Relaxed structures from a DFT study of an N vacancy near the interface of pseudomorphic Al0.25Ga0.75N on GaN(0001)

They can include metastable forms and reference structures, such as a clean host or a free molecule. Learned potentials proposed many of the starting structures, and made any amorphous part.

A periodic cell (Al20Ga140N159, charge -2, net moment 1 μB), relaxed in r2SCAN:
319
Lattice="12.7344 0 0 0 11.0283 0 0 0 25.7721" pbc="T T T"
N 3.174 1.822 0.649
N 6.356 1.83 0.71
N 9.544 1.825 0.658
N 12.727 1.808 0.681
N 1.577 4.575 0.685
N 4.77 4.59 0.696
N 7.946 4.586 0.704
N 11.121 4.593 0.681
N 0.003 7.333 0.666
N 3.171 7.338 0.713
N 6.363 7.348 0.665
N 9.546 7.345 0.71
N 1.587 10.093 0.713
N 4.765 10.101 0.715
N 7.955 10.1 0.713
N 11.139 10.088 0.712
Ga 1.591 0.913 1.346
Ga 7.955 0.916 1.346
Ga 11.133 0.906 1.343
Ga 3.17 3.661 1.337
Ga 9.543 3.66 1.338
Ga 12.712 3.654 1.312
Ga 4.773 6.428 1.347
Ga 7.948 6.427 1.347
Ga 11.149 6.425 1.345
Ga 4.752 0.919 1.356
Ga 6.353 3.67 1.355
Ga 1.582 6.396 1.376
Ga 0.001 9.16 1.36
Ga 3.175 9.174 1.366
Ga 6.358 9.178 1.351
Ga 9.546 9.179 1.361
N 12.656 3.623 3.206
N 1.589 0.914 3.292
N 4.756 0.921 3.305
N 7.948 0.912 3.294
N 11.123 0.886 3.288
N 3.188 3.664 3.255
N 6.36 3.672 3.292
N 9.525 3.659 3.28
N 1.594 6.374 3.316
N 4.779 6.436 3.288
N 7.956 6.43 3.296
N 11.15 6.427 3.29
N 0.006 9.157 3.31
N 3.178 9.178 3.306
N 6.36 9.189 3.3
N 9.545 9.176 3.305
Ga 6.354 1.839 3.938
Ga 9.547 1.827 3.936
Ga 12.716 1.83 3.928
Ga 4.753 4.592 3.934
Ga 7.949 4.587 3.94
Ga 11.132 4.575 3.916
Ga 6.362 7.349 3.946
Ga 9.561 7.335 3.943
Ga 1.591 10.108 3.946
Ga 4.762 10.113 3.948
Ga 7.956 10.104 3.94
Ga 11.149 10.084 3.946
Ga 3.164 1.874 3.965
Ga 0.035 7.302 3.975
Ga 3.168 7.325 3.958
Ga 1.522 4.476 4.09
N 9.547 1.824 5.889
N 12.706 1.825 5.874
N 6.369 1.851 5.891
N 3.149 1.975 5.917
N 4.852 4.635 5.87
N 7.969 4.599 5.891
N 11.093 4.597 5.859
N 0.1 7.273 5.926
N 9.58 7.349 5.895
N 3.229 7.41 5.893
N 6.396 7.384 5.896
N 1.601 10.138 5.899
N 7.97 10.114 5.893
N 11.165 10.074 5.898
N 4.776 10.171 5.9
Ga 0.105 3.78 6.353
Ga 7.953 0.923 6.524
Ga 11.152 0.907 6.521
Ga 1.586 0.976 6.516
Ga 4.735 1.002 6.525
Ga 6.375 3.69 6.524
Ga 9.558 3.67 6.52
Ga 3.075 3.995 6.512
Ga 7.979 6.437 6.52
Ga 11.193 6.412 6.52
Ga 4.792 6.457 6.517
Ga 0.045 9.142 6.524
Ga 3.191 9.217 6.527
Ga 6.362 9.221 6.524
Ga 9.563 9.182 6.526
Ga 1.764 6.215 6.613
N 1.592 0.928 8.483
N 4.776 0.938 8.486
N 7.958 0.927 8.485
N 11.14 0.92 8.482
N 0.007 3.683 8.461
N 3.193 3.686 8.524
N 6.374 3.688 8.491
N 9.553 3.68 8.482
N 7.966 6.441 8.483
N 11.15 6.439 8.486
N 4.787 6.451 8.489
N 0.004 9.198 8.486
N 3.193 9.212 8.495
N 6.37 9.205 8.485
N 9.552 9.194 8.489
N 1.601 6.477 8.594
Ga 9.556 1.845 9.107
Ga 0.001 1.864 9.089
Ga 3.18 1.862 9.103
Ga 6.366 1.851 9.112
Ga 1.59 4.607 9.109
Ga 4.771 4.608 9.113
Ga 7.967 4.602 9.11
Ga 11.165 4.59 9.091
Ga 0.004 7.364 9.125
Ga 3.198 7.374 9.135
Ga 6.374 7.363 9.108
Ga 9.562 7.351 9.109
Ga 1.593 10.124 9.109
Ga 4.78 10.132 9.11
Ga 7.963 10.118 9.112
Ga 11.151 10.116 9.107
N 0 1.839 11.073
N 3.185 1.84 11.079
N 6.37 1.843 11.079
N 9.551 1.844 11.071
N 1.593 4.601 11.095
N 4.781 4.608 11.087
N 7.965 4.604 11.077
N 11.14 4.603 11.073
N 3.2 7.366 11.103
N 6.375 7.362 11.073
N 9.552 7.356 11.076
N 12.726 7.365 11.094
N 1.591 10.117 11.079
N 4.784 10.122 11.078
N 7.96 10.118 11.077
N 11.146 10.117 11.075
Ga 1.592 0.928 11.703
Ga 4.774 0.93 11.706
Ga 7.962 0.928 11.704
Ga 11.145 0.927 11.7
Ga 0 3.68 11.688
Ga 3.184 3.681 11.699
Ga 6.37 3.685 11.695
Ga 9.556 3.682 11.701
Ga 1.593 6.442 11.696
Ga 4.785 6.442 11.714
Ga 7.962 6.441 11.705
Ga 11.144 6.436 11.708
Ga 0.001 9.198 11.71
Ga 3.188 9.204 11.7
Ga 6.37 9.197 11.705
Ga 9.554 9.195 11.692
N 9.551 9.194 13.649
N 1.623 0.942 13.676
N 4.747 0.942 13.676
N 7.99 0.94 13.673
N 11.11 0.94 13.672
N 3.186 3.644 13.675
N 9.55 3.643 13.672
N 6.37 3.68 13.651
N 12.732 3.679 13.65
N 1.562 6.457 13.674
N 4.811 6.456 13.682
N 7.929 6.455 13.674
N 11.172 6.454 13.679
N 0 9.162 13.679
N 3.185 9.199 13.656
N 6.368 9.159 13.674
Ga -0.001 1.842 14.278
Al 3.184 1.843 14.268
Ga 6.368 1.842 14.281
Al 9.551 1.841 14.268
Ga 1.592 4.599 14.273
Ga 4.776 4.598 14.281
Ga 7.96 4.598 14.281
Ga 11.143 4.597 14.28
Al 0.001 7.356 14.267
Ga 3.184 7.357 14.278
Al 6.37 7.356 14.272
Ga 9.552 7.356 14.282
Ga 1.592 10.116 14.284
Ga 4.777 10.115 14.283
Ga 7.96 10.113 14.28
Ga 11.142 10.114 14.281
N 3.183 1.839 16.167
N 9.549 1.839 16.166
N 6.367 1.875 16.243
N 12.733 1.874 16.242
N 1.559 4.578 16.24
N 4.806 4.578 16.244
N 7.927 4.579 16.243
N 11.172 4.578 16.243
N -0.001 7.353 16.166
N 3.183 7.39 16.243
N 6.368 7.355 16.17
N 9.549 7.39 16.244
N 1.622 10.093 16.245
N 4.745 10.092 16.245
N 7.989 10.093 16.243
N 11.109 10.092 16.243
Ga 1.596 0.923 16.841
Ga 4.768 0.923 16.842
Ga 7.964 0.923 16.842
Ga 11.135 0.923 16.841
Al -0.001 3.677 16.836
Ga 3.182 3.671 16.839
Al 6.366 3.677 16.838
Ga 9.549 3.67 16.842
Ga 1.585 6.437 16.839
Ga 4.78 6.438 16.841
Ga 7.952 6.437 16.843
Ga 11.148 6.437 16.84
Al 3.183 9.191 16.838
Ga 6.367 9.185 16.844
Al 9.549 9.191 16.839
Ga 12.733 9.184 16.841
N 6.364 3.674 18.731
N 12.731 3.674 18.729
N 3.182 9.188 18.73
N 9.547 9.188 18.732
N 1.622 0.936 18.8
N 4.74 0.935 18.8
N 7.989 0.935 18.8
N 11.106 0.935 18.8
N 3.181 3.636 18.799
N 9.547 3.635 18.8
N 1.556 6.45 18.798
N 4.807 6.451 18.8
N 7.923 6.45 18.801
N 11.173 6.451 18.799
N 12.731 9.15 18.799
N 6.365 9.15 18.802
Al 3.181 1.836 19.402
Ga 6.364 1.842 19.406
Al 9.547 1.835 19.403
Ga 12.731 1.842 19.403
Ga 1.583 4.59 19.403
Ga 4.778 4.59 19.404
Ga 7.95 4.59 19.405
Ga 11.145 4.59 19.403
Al 12.732 7.35 19.402
Ga 3.181 7.357 19.405
Al 6.364 7.35 19.406
Ga 9.548 7.357 19.406
Ga 1.595 10.102 19.405
Ga 4.767 10.103 19.407
Ga 7.962 10.104 19.408
Ga 11.134 10.102 19.406
N 3.181 1.832 21.287
N 9.545 1.831 21.289
N 6.363 7.348 21.292
N 12.731 7.348 21.288
N 6.363 1.871 21.36
N 12.729 1.869 21.357
N 1.554 4.571 21.357
N 4.805 4.572 21.359
N 7.92 4.572 21.36
N 11.17 4.572 21.358
N 3.18 7.386 21.359
N 9.546 7.386 21.36
N 1.621 10.082 21.359
N 4.738 10.084 21.362
N 7.988 10.085 21.363
N 11.105 10.082 21.36
Ga 1.595 0.915 21.966
Ga 4.764 0.917 21.971
Ga 7.96 0.917 21.973
Ga 11.13 0.915 21.968
Ga 3.179 3.662 21.967
Al 6.362 3.67 21.97
Ga 9.544 3.662 21.967
Al 12.729 3.669 21.966
Ga 1.581 6.432 21.969
Ga 4.777 6.433 21.972
Ga 7.948 6.432 21.972
Ga 11.146 6.434 21.968
Al 3.179 9.184 21.974
Ga 6.362 9.178 21.975
Al 9.546 9.184 21.974
Ga 12.731 9.175 21.973
N 12.725 3.665 23.85
N 1.623 0.926 23.912
N 4.735 0.929 23.92
N 7.986 0.93 23.923
N 11.097 0.925 23.916
N 3.179 3.626 23.914
N 9.54 3.625 23.914
N 6.361 3.667 23.856
N 1.552 6.446 23.915
N 4.804 6.449 23.921
N 7.918 6.447 23.922
N 11.173 6.45 23.916
N 6.361 9.143 23.925
N 12.73 9.139 23.923
N 3.178 9.181 23.862
N 9.545 9.182 23.861
Al 3.176 1.828 24.537
Ga 6.359 1.835 24.538
Al 9.544 1.828 24.54
Ga 12.729 1.826 24.521
Ga 1.581 4.584 24.526
Ga 4.773 4.586 24.532
Ga 7.947 4.585 24.534
Ga 11.135 4.588 24.521
Ga 3.175 7.346 24.543
Al 6.361 7.345 24.546
Ga 9.547 7.348 24.538
Al 12.733 7.341 24.548
Ga 1.591 10.097 24.541
Ga 4.764 10.1 24.543
Ga 7.958 10.099 24.54
Ga 11.135 10.095 24.54

A periodic cell (Al20Ga140N159, charge -1), relaxed in r2SCAN:
319
Lattice="12.7344 0 0 0 11.0283 0 0 0 25.7721" pbc="T T T"
N 3.203 1.795 0.634
N 0.022 1.841 0.721
N 6.386 1.824 0.703
N 9.574 1.828 0.671
N 1.624 4.574 0.699
N 4.821 4.592 0.677
N 7.988 4.585 0.708
N 11.181 4.582 0.725
N 0.025 7.332 0.681
N 3.188 7.332 0.72
N 6.383 7.34 0.665
N 9.568 7.347 0.716
N 1.608 10.092 0.717
N 4.785 10.081 0.711
N 7.976 10.098 0.714
N 11.16 10.104 0.721
Ga 1.612 0.909 1.344
Ga 4.789 0.898 1.332
Ga 7.985 0.913 1.343
Ga 3.234 3.637 1.276
Ga 6.395 3.663 1.341
Ga 9.581 3.662 1.347
Ga 4.792 6.423 1.34
Ga 7.97 6.426 1.344
Ga 6.382 9.169 1.344
Ga 11.166 0.921 1.359
Ga 0.049 3.677 1.392
Ga 1.605 6.393 1.381
Ga 11.165 6.426 1.353
Ga 0.017 9.167 1.353
Ga 3.192 9.165 1.369
Ga 9.569 9.185 1.361
N 3.314 3.592 3.172
N 1.603 0.909 3.294
N 4.81 0.87 3.28
N 7.987 0.911 3.294
N 11.177 0.931 3.314
N 0.075 3.701 3.346
N 6.42 3.656 3.284
N 9.588 3.67 3.295
N 1.597 6.356 3.341
N 4.779 6.423 3.29
N 7.967 6.427 3.297
N 11.149 6.432 3.299
N 0.011 9.171 3.3
N 3.182 9.153 3.32
N 6.382 9.169 3.296
N 9.567 9.193 3.309
Ga 3.222 1.799 3.903
Ga 6.384 1.82 3.925
Ga 9.573 1.838 3.944
Ga 4.82 4.573 3.898
Ga 7.992 4.586 3.937
Ga 6.367 7.334 3.94
Ga 9.559 7.351 3.94
Ga 1.596 10.102 3.944
Ga 4.781 10.072 3.941
Ga 7.966 10.102 3.937
Ga 11.164 10.116 3.946
Ga 0.035 1.873 3.978
Ga 11.182 4.596 3.951
Ga 0.015 7.328 3.956
Ga 3.161 7.302 3.976
Ga 1.788 4.478 4.063
N 3.206 1.792 5.854
N 6.364 1.822 5.88
N 9.545 1.853 5.896
N 0.032 1.985 5.933
N 4.809 4.593 5.851
N 7.943 4.599 5.889
N 11.07 4.634 5.889
N 3.061 7.258 5.93
N 6.328 7.346 5.891
N 9.507 7.385 5.893
N 12.659 7.414 5.893
N 1.572 10.129 5.896
N 4.745 10.065 5.894
N 7.94 10.114 5.891
N 11.136 10.173 5.9
Ga 3.088 3.722 6.248
Ga 4.769 0.895 6.514
Ga 7.958 0.923 6.523
Ga 1.585 0.96 6.516
Ga 11.173 1 6.531
Ga 6.353 3.666 6.514
Ga 9.531 3.689 6.531
Ga 4.718 6.415 6.513
Ga 7.927 6.437 6.521
Ga 11.095 6.463 6.527
Ga 3.13 9.137 6.525
Ga 6.349 9.18 6.525
Ga 9.545 9.223 6.525
Ga 12.713 9.223 6.532
Ga 0.047 3.964 6.605
Ga 1.362 6.262 6.606
N 3.117 3.71 8.347
N 1.57 0.931 8.477
N 4.757 0.93 8.471
N 7.943 0.929 8.481
N 11.124 0.937 8.488
N 6.338 3.681 8.475
N 9.52 3.69 8.491
N 4.748 6.444 8.473
N 7.933 6.443 8.48
N 11.111 6.451 8.493
N 3.163 9.2 8.484
N 6.348 9.198 8.483
N 9.532 9.206 8.486
N 12.711 9.212 8.492
N 12.686 3.684 8.568
N 1.561 6.473 8.567
Ga 6.346 1.845 9.106
Ga 3.157 1.884 9.052
Ga 9.534 1.853 9.116
Ga 12.716 1.85 9.122
Ga 1.565 4.612 9.116
Ga 4.714 4.593 9.054
Ga 7.926 4.605 9.112
Ga 11.104 4.615 9.141
Ga 3.161 7.365 9.12
Ga 6.338 7.356 9.107
Ga 9.523 7.365 9.117
Ga 12.7 7.378 9.139
Ga 1.575 10.126 9.112
Ga 4.752 10.122 9.106
Ga 7.937 10.12 9.114
Ga 11.123 10.131 9.116
N 3.168 1.858 11.033
N 4.745 4.599 11.038
N 6.351 1.843 11.067
N 9.533 1.848 11.074
N 12.718 1.838 11.088
N 1.581 4.604 11.085
N 7.937 4.606 11.073
N 11.111 4.613 11.099
N 3.172 7.363 11.086
N 6.347 7.36 11.066
N 9.527 7.362 11.078
N 12.706 7.369 11.094
N 1.575 10.121 11.076
N 4.76 10.122 11.068
N 7.938 10.12 11.075
N 11.125 10.123 11.078
Ga 1.585 0.934 11.698
Ga 4.751 0.934 11.689
Ga 7.942 0.929 11.707
Ga 11.125 0.93 11.714
Ga 3.166 3.682 11.703
Ga 6.338 3.687 11.68
Ga 9.525 3.684 11.715
Ga 12.716 3.685 11.692
Ga 1.573 6.445 11.702
Ga 4.758 6.433 11.697
Ga 7.936 6.443 11.707
Ga 11.119 6.449 11.723
Ga 3.169 9.2 11.697
Ga 6.347 9.196 11.703
Ga 9.532 9.201 11.699
Ga 12.717 9.206 11.715
N 6.351 3.683 13.637
N 12.72 3.683 13.649
N 3.172 9.198 13.649
N 1.616 0.945 13.667
N 4.731 0.944 13.66
N 7.977 0.943 13.671
N 11.098 0.943 13.678
N 3.173 3.645 13.669
N 9.534 3.645 13.678
N 1.548 6.458 13.672
N 4.795 6.452 13.666
N 7.915 6.457 13.672
N 11.158 6.46 13.684
N 6.354 9.16 13.669
N 9.538 9.197 13.651
N 12.723 9.165 13.678
Al 3.174 1.844 14.27
Ga 6.353 1.845 14.276
Al 9.538 1.843 14.274
Ga 12.726 1.845 14.28
Ga 1.58 4.601 14.279
Ga 4.763 4.599 14.282
Ga 7.942 4.6 14.282
Ga 11.13 4.6 14.285
Ga 3.173 7.357 14.278
Al 6.354 7.356 14.268
Ga 9.536 7.359 14.289
Al 12.724 7.36 14.273
Ga 1.583 10.118 14.283
Ga 4.764 10.117 14.279
Ga 7.946 10.115 14.283
Ga 11.13 10.116 14.288
N 3.179 1.84 16.166
N 9.544 1.84 16.17
N 6.361 1.877 16.238
N 12.73 1.875 16.242
N 1.556 4.579 16.241
N 4.801 4.579 16.242
N 7.92 4.58 16.242
N 11.167 4.579 16.245
N 3.179 7.39 16.24
N 6.361 7.355 16.165
N 9.543 7.391 16.247
N 12.729 7.355 16.169
N 1.617 10.095 16.243
N 4.739 10.095 16.239
N 7.984 10.094 16.243
N 11.105 10.093 16.247
Ga 1.593 0.925 16.845
Ga 4.765 0.924 16.843
Ga 7.959 0.925 16.844
Ga 11.132 0.925 16.846
Ga 3.178 3.671 16.843
Al 6.362 3.678 16.84
Ga 9.545 3.671 16.845
Al 12.73 3.678 16.84
Ga 1.581 6.439 16.843
Ga 4.776 6.439 16.843
Ga 7.946 6.439 16.845
Ga 11.143 6.439 16.846
Al 3.179 9.192 16.838
Ga 6.362 9.185 16.843
Al 9.545 9.193 16.844
Ga 12.73 9.186 16.846
N 0.001 3.675 18.732
N 6.369 3.674 18.732
N 3.184 9.189 18.73
N 9.552 9.189 18.736
N 1.626 0.936 18.803
N 4.744 0.936 18.801
N 7.994 0.936 18.802
N 11.111 0.936 18.803
N 3.185 3.636 18.802
N 9.552 3.636 18.803
N 1.559 6.451 18.801
N 4.81 6.451 18.801
N 7.927 6.451 18.803
N 11.176 6.451 18.804
N 0 9.15 18.804
N 6.368 9.15 18.801
Ga 0.001 1.843 19.408
Al 3.185 1.835 19.406
Ga 6.37 1.842 19.406
Al 9.553 1.836 19.408
Ga 1.587 4.59 19.407
Ga 4.783 4.59 19.407
Ga 7.956 4.59 19.408
Ga 11.15 4.59 19.409
Al 0.001 7.35 19.408
Ga 3.184 7.357 19.406
Al 6.369 7.35 19.406
Ga 9.553 7.357 19.411
Ga 1.599 10.103 19.409
Ga 4.771 10.102 19.407
Ga 7.966 10.104 19.41
Ga 11.139 10.104 19.412
N 3.191 1.83 21.293
N 9.56 1.833 21.297
N 0.006 7.347 21.297
N 6.376 7.347 21.293
N 0.007 1.871 21.363
N 6.377 1.869 21.361
N 1.567 4.571 21.363
N 4.818 4.571 21.363
N 7.937 4.571 21.364
N 11.184 4.572 21.366
N 3.189 7.385 21.361
N 9.56 7.385 21.368
N 1.631 10.082 21.365
N 4.749 10.081 21.363
N 8 10.085 21.366
N 11.118 10.085 21.369
Ga 1.603 0.915 21.97
Ga 4.779 0.914 21.967
Ga 7.976 0.917 21.974
Ga 11.145 0.918 21.977
Al 0.009 3.67 21.973
Ga 3.192 3.662 21.968
Al 6.379 3.669 21.967
Ga 9.562 3.663 21.976
Ga 1.592 6.431 21.973
Ga 4.789 6.435 21.968
Ga 7.961 6.432 21.973
Ga 11.158 6.431 21.979
Ga 0.007 9.175 21.979
Al 3.19 9.182 21.974
Ga 6.375 9.177 21.973
Al 9.56 9.185 21.977
N 1.634 0.926 23.921
N 4.759 0.922 23.917
N 8.012 0.93 23.927
N 11.124 0.931 23.931
N 3.201 3.623 23.92
N 9.571 3.627 23.93
N 0.015 3.667 23.861
N 6.39 3.665 23.854
N 1.569 6.443 23.924
N 7.938 6.445 23.927
N 11.192 6.444 23.934
N 4.821 6.452 23.919
N 0.011 9.137 23.934
N 6.381 9.141 23.926
N 3.193 9.177 23.864
N 9.565 9.183 23.868
Ga 0.016 1.839 24.544
Al 3.198 1.817 24.524
Ga 6.382 1.831 24.529
Al 9.569 1.829 24.548
Ga 1.603 4.583 24.53
Ga 4.804 4.588 24.514
Ga 7.975 4.584 24.534
Ga 11.169 4.582 24.547
Ga 3.191 7.344 24.543
Al 6.38 7.343 24.543
Ga 9.565 7.349 24.54
Ga 1.608 10.096 24.541
Ga 4.782 10.091 24.536
Ga 7.976 10.098 24.538
Ga 11.153 10.1 24.544
Al 0.017 7.339 24.556

A periodic cell (Al20Ga140N159, net moment 1 μB), relaxed in r2SCAN:
319
Lattice="12.7344 0 0 0 11.0283 0 0 0 25.7721" pbc="T T T"
N 3.171 1.84 0.674
N 6.354 1.834 0.715
N 9.539 1.829 0.662
N 12.722 1.819 0.698
N 1.571 4.583 0.708
N 4.756 4.587 0.722
N 7.94 4.589 0.71
N 11.121 4.592 0.698
N 3.168 7.342 0.724
N 6.357 7.349 0.668
N 9.541 7.347 0.711
N 12.732 7.339 0.674
N 1.585 10.1 0.715
N 4.762 10.105 0.717
N 7.951 10.102 0.713
N 11.134 10.093 0.712
Ga 1.588 0.914 1.337
Ga 4.755 0.921 1.345
Ga 7.952 0.916 1.337
Ga 11.124 0.908 1.331
Ga 9.533 3.662 1.33
Ga 12.707 3.659 1.312
Ga 4.772 6.432 1.341
Ga 7.944 6.431 1.337
Ga 11.139 6.43 1.335
Ga 6.357 9.182 1.34
Ga 9.541 9.182 1.349
Ga 12.728 9.171 1.344
Ga 3.157 3.671 1.353
Ga 6.351 3.671 1.351
Ga 1.576 6.412 1.355
Ga 3.174 9.182 1.353
N 12.666 3.634 3.246
N 1.588 0.913 3.293
N 4.752 0.927 3.304
N 7.945 0.916 3.292
N 11.121 0.894 3.286
N 3.14 3.688 3.325
N 6.345 3.674 3.301
N 9.523 3.663 3.285
N 1.585 6.387 3.329
N 4.775 6.434 3.294
N 7.951 6.431 3.293
N 11.142 6.429 3.292
N 0 9.166 3.304
N 3.176 9.18 3.304
N 6.357 9.191 3.296
N 9.541 9.181 3.3
Ga 6.355 1.837 3.933
Ga 9.54 1.828 3.928
Ga 12.713 1.811 3.911
Ga 4.756 4.599 3.935
Ga 7.942 4.592 3.93
Ga 11.111 4.587 3.91
Ga 3.18 7.339 3.937
Ga 9.548 7.344 3.93
Ga 6.364 7.354 3.936
Ga 1.588 10.103 3.934
Ga 4.765 10.113 3.935
Ga 7.953 10.107 3.931
Ga 11.139 10.089 3.932
Ga 3.164 1.852 3.954
Ga 1.492 4.533 3.982
Ga 0.007 7.327 3.954
N 6.367 1.847 5.888
N 9.553 1.83 5.883
N 12.728 1.819 5.865
N 3.158 1.929 5.91
N 4.8 4.619 5.884
N 7.966 4.598 5.886
N 11.134 4.597 5.865
N 0.071 7.291 5.91
N 9.572 7.35 5.886
N 3.22 7.376 5.885
N 6.388 7.371 5.889
N 1.602 10.12 5.889
N 4.774 10.145 5.891
N 7.967 10.113 5.886
N 11.163 10.084 5.888
Ga 0.045 3.696 6.395
Ga 1.595 0.937 6.521
Ga 7.957 0.921 6.523
Ga 11.144 0.905 6.519
Ga 4.76 0.964 6.528
Ga 6.375 3.682 6.527
Ga 9.556 3.669 6.519
Ga 7.975 6.438 6.522
Ga 11.168 6.427 6.52
Ga 4.801 6.451 6.527
Ga 0.03 9.163 6.526
Ga 3.192 9.208 6.529
Ga 6.369 9.211 6.524
Ga 9.559 9.187 6.524
Ga 3.153 3.82 6.559
Ga 1.706 6.347 6.564
N 0.037 3.696 8.4
N 1.601 0.924 8.474
N 4.781 0.93 8.48
N 7.965 0.925 8.477
N 11.152 0.925 8.471
N 3.199 3.684 8.512
N 6.379 3.684 8.483
N 9.565 3.679 8.471
N 1.606 6.448 8.517
N 4.79 6.443 8.483
N 7.971 6.439 8.477
N 11.154 6.439 8.473
N 0.01 9.194 8.477
N 3.193 9.199 8.485
N 6.374 9.2 8.478
N 9.559 9.195 8.48
Ga 3.19 1.843 9.117
Ga 6.374 1.845 9.118
Ga 9.559 1.842 9.109
Ga 0.013 1.857 9.084
Ga 1.605 4.605 9.126
Ga 4.792 4.609 9.128
Ga 7.975 4.602 9.114
Ga 11.168 4.597 9.084
Ga 0.007 7.36 9.117
Ga 3.203 7.364 9.13
Ga 6.381 7.362 9.115
Ga 9.563 7.355 9.114
Ga 1.598 10.116 9.117
Ga 4.785 10.121 9.116
Ga 7.967 10.116 9.116
Ga 11.154 10.116 9.111
N 0.007 1.848 11.049
N 11.155 4.597 11.049
N 3.19 1.842 11.07
N 6.374 1.841 11.073
N 9.557 1.842 11.061
N 1.599 4.6 11.079
N 4.784 4.604 11.081
N 7.972 4.601 11.069
N 0.006 7.358 11.07
N 3.195 7.357 11.082
N 6.377 7.359 11.068
N 9.56 7.353 11.069
N 1.595 10.117 11.072
N 4.786 10.117 11.073
N 7.965 10.115 11.071
N 11.153 10.116 11.067
Ga 1.596 0.928 11.705
Ga 4.78 0.925 11.713
Ga 7.968 0.925 11.709
Ga 11.151 0.927 11.7
Ga 0.006 3.68 11.699
Ga 3.192 3.679 11.711
Ga 6.378 3.681 11.702
Ga 9.563 3.68 11.701
Ga 1.597 6.44 11.711
Ga 4.788 6.441 11.717
Ga 7.966 6.439 11.71
Ga 11.152 6.434 11.704
Ga 0.006 9.194 11.711
Ga 3.19 9.199 11.703
Ga 6.375 9.194 11.711
Ga 9.559 9.195 11.697
N 0.003 3.678 13.645
N 6.373 3.679 13.648
N 3.187 9.195 13.649
N 9.555 9.193 13.644
N 1.624 0.942 13.666
N 4.749 0.94 13.672
N 7.995 0.94 13.669
N 11.117 0.941 13.663
N 3.188 3.644 13.671
N 9.557 3.644 13.663
N 1.565 6.454 13.671
N 4.812 6.455 13.675
N 7.933 6.454 13.67
N 11.178 6.451 13.666
N 0.004 9.158 13.67
N 6.371 9.158 13.671
Ga 0.003 1.841 14.286
Al 3.186 1.841 14.273
Ga 6.372 1.841 14.287
Al 9.556 1.841 14.269
Ga 1.595 4.598 14.286
Ga 4.78 4.598 14.288
Ga 7.965 4.598 14.285
Ga 11.147 4.597 14.286
Al 0.003 7.354 14.272
Ga 3.187 7.356 14.288
Al 6.373 7.356 14.276
Ga 9.556 7.355 14.284
Ga 1.595 10.114 14.286
Ga 4.779 10.113 14.289
Ga 7.964 10.112 14.286
Ga 11.146 10.113 14.284
N 3.184 1.839 16.167
N 9.553 1.839 16.165
N 0.001 1.875 16.242
N 6.369 1.875 16.243
N 1.561 4.578 16.243
N 4.808 4.578 16.244
N 7.93 4.578 16.242
N 11.174 4.578 16.242
N 0.001 7.353 16.166
N 3.185 7.389 16.244
N 6.369 7.354 16.169
N 9.553 7.389 16.241
N 1.624 10.093 16.243
N 4.746 10.092 16.244
N 7.991 10.093 16.242
N 11.112 10.093 16.241
Ga 1.598 0.923 16.848
Ga 4.77 0.923 16.848
Ga 7.966 0.924 16.846
Ga 11.137 0.923 16.847
Al 0 3.677 16.843
Ga 3.184 3.67 16.847
Al 6.368 3.677 16.843
Ga 9.552 3.67 16.847
Ga 1.586 6.438 16.847
Ga 4.782 6.438 16.848
Ga 7.954 6.437 16.847
Ga 11.149 6.438 16.847
Ga 0 9.184 16.846
Al 3.184 9.191 16.844
Ga 6.368 9.184 16.849
Al 9.552 9.191 16.842
N 6.364 3.675 18.735
N 12.732 3.675 18.735
N 3.181 9.189 18.736
N 9.548 9.189 18.734
N 1.623 0.937 18.805
N 4.74 0.937 18.805
N 7.989 0.937 18.803
N 11.107 0.937 18.803
N 3.181 3.637 18.804
N 9.548 3.637 18.804
N 1.557 6.451 18.804
N 4.806 6.451 18.805
N 7.923 6.451 18.804
N 11.173 6.451 18.804
N 6.365 9.151 18.806
N 12.732 9.151 18.803
Al 3.181 1.837 19.408
Ga 6.364 1.843 19.41
Al 9.548 1.836 19.407
Ga 12.732 1.843 19.409
Ga 1.583 4.59 19.409
Ga 4.778 4.591 19.41
Ga 7.95 4.59 19.409
Ga 11.145 4.591 19.409
Ga 3.181 7.357 19.41
Al 6.364 7.351 19.409
Ga 9.548 7.358 19.409
Al 12.732 7.351 19.407
Ga 1.595 10.104 19.41
Ga 4.767 10.105 19.411
Ga 7.962 10.105 19.409
Ga 11.134 10.104 19.408
N 3.179 1.835 21.297
N 9.544 1.834 21.296
N 6.361 7.349 21.299
N 12.73 7.349 21.296
N 6.361 1.873 21.368
N 12.729 1.872 21.367
N 1.553 4.573 21.367
N 4.802 4.574 21.368
N 7.918 4.573 21.367
N 11.169 4.573 21.367
N 3.179 7.387 21.369
N 9.545 7.387 21.366
N 1.62 10.086 21.368
N 4.736 10.087 21.369
N 7.986 10.087 21.367
N 11.105 10.085 21.366
Ga 1.594 0.918 21.971
Ga 4.762 0.92 21.974
Ga 7.958 0.919 21.971
Ga 11.129 0.917 21.969
Ga 3.177 3.665 21.972
Al 6.359 3.673 21.974
Ga 9.543 3.665 21.968
Al 12.728 3.672 21.971
Ga 1.58 6.434 21.972
Ga 4.775 6.433 21.975
Ga 7.946 6.434 21.972
Ga 11.144 6.435 21.97
Al 3.178 9.186 21.976
Ga 6.361 9.18 21.973
Al 9.544 9.187 21.972
Ga 12.729 9.178 21.973
N 1.621 0.932 23.927
N 4.73 0.935 23.931
N 7.983 0.934 23.928
N 11.097 0.93 23.924
N 3.174 3.631 23.928
N 9.538 3.63 23.924
N 6.354 3.672 23.867
N 12.723 3.669 23.863
N 1.549 6.447 23.928
N 4.8 6.448 23.934
N 7.915 6.449 23.928
N 11.17 6.451 23.926
N 6.358 9.146 23.93
N 12.728 9.143 23.93
N 3.176 9.183 23.87
N 9.542 9.185 23.865
Al 3.174 1.835 24.544
Ga 6.357 1.837 24.534
Al 9.541 1.831 24.536
Ga 12.725 1.831 24.522
Ga 1.578 4.587 24.528
Ga 4.766 4.587 24.538
Ga 7.943 4.588 24.53
Ga 11.132 4.59 24.521
Ga 3.173 7.349 24.539
Al 6.358 7.348 24.542
Al 12.729 7.345 24.544
Ga 9.542 7.352 24.531
Ga 1.588 10.101 24.534
Ga 4.763 10.103 24.535
Ga 7.954 10.102 24.532
Ga 11.131 10.098 24.531
